Relaxed point defects in Ta3C (R-3m)

Each is one defect in a periodic cell, named by the atoms that it adds and removes. Nearby atoms may have rearranged, and its site needn't be the most stable one. Unless it was free, the lattice is the bulk crystal's, which may come from another functional.

Se in place of one C atom (C15SeTa48), relaxed in r2SCAN:
64
Lattice="6.1413 -3.5457 -7.376 0 7.0913 -7.376 6.1413 3.5457 7.376" pbc="T T T"
Ta 6.141 1.767 -12.362
Ta 4.601 4.435 -12.362
Ta 7.681 4.435 -12.362
Ta 6.141 3.546 -9.833
Ta 4.593 -0.864 -7.376
Ta 3.071 1.773 -7.376
Ta 6.141 1.769 -7.428
Ta 1.548 4.41 -7.376
Ta 4.603 4.434 -7.428
Ta 7.68 4.434 -7.428
Ta 4.472 2.582 -5.123
Ta 7.81 2.582 -5.123
Ta 6.141 5.473 -5.123
Ta 6.141 -0.001 -4.957
Ta 3.07 5.319 -4.957
Ta 9.213 5.319 -4.957
Ta 3.049 -0.013 -4.945
Ta 9.234 -0.013 -4.945
Ta 1.513 2.647 -4.945
Ta 10.77 2.647 -4.945
Ta 4.605 8.003 -4.945
Ta 7.677 8.003 -4.945
C 3.071 -1.773 -3.688
C 6.141 -1.776 -3.713
C 1.532 0.885 -3.663
C 4.602 0.88 -3.688
C 7.681 0.88 -3.688
C 10.75 0.885 -3.663
C 0 3.546 -3.688
C 3.063 3.546 -3.688
Se 6.141 3.546 -3.688
C 9.22 3.546 -3.688
C 1.532 6.207 -3.713
C 4.602 6.212 -3.688
C 7.681 6.212 -3.688
C 10.75 6.207 -3.713
C 6.141 8.868 -3.663
Ta 4.605 -0.912 -2.431
Ta 7.677 -0.912 -2.431
Ta 3.07 1.772 -2.419
Ta 9.213 1.772 -2.419
Ta 1.513 4.444 -2.431
Ta 10.77 4.444 -2.431
Ta 3.049 7.105 -2.431
Ta 6.141 7.092 -2.419
Ta 9.234 7.105 -2.431
Ta 6.141 1.618 -2.253
Ta 4.472 4.509 -2.253
Ta 7.81 4.509 -2.253
Ta 0 0 0
Ta 3.097 0 0
Ta 6.141 0 0
Ta 9.186 0 0
Ta 1.548 2.682 0
Ta 3.071 5.319 0
Ta 4.593 7.955 0
Ta 4.603 2.657 0.052
Ta 7.68 2.657 0.052
Ta 6.141 5.322 0.052
Ta 6.141 3.546 2.457
C 3.071 1.773 3.688
Ta 4.601 2.657 4.986
Ta 7.681 2.657 4.986
Ta 6.141 5.324 4.986
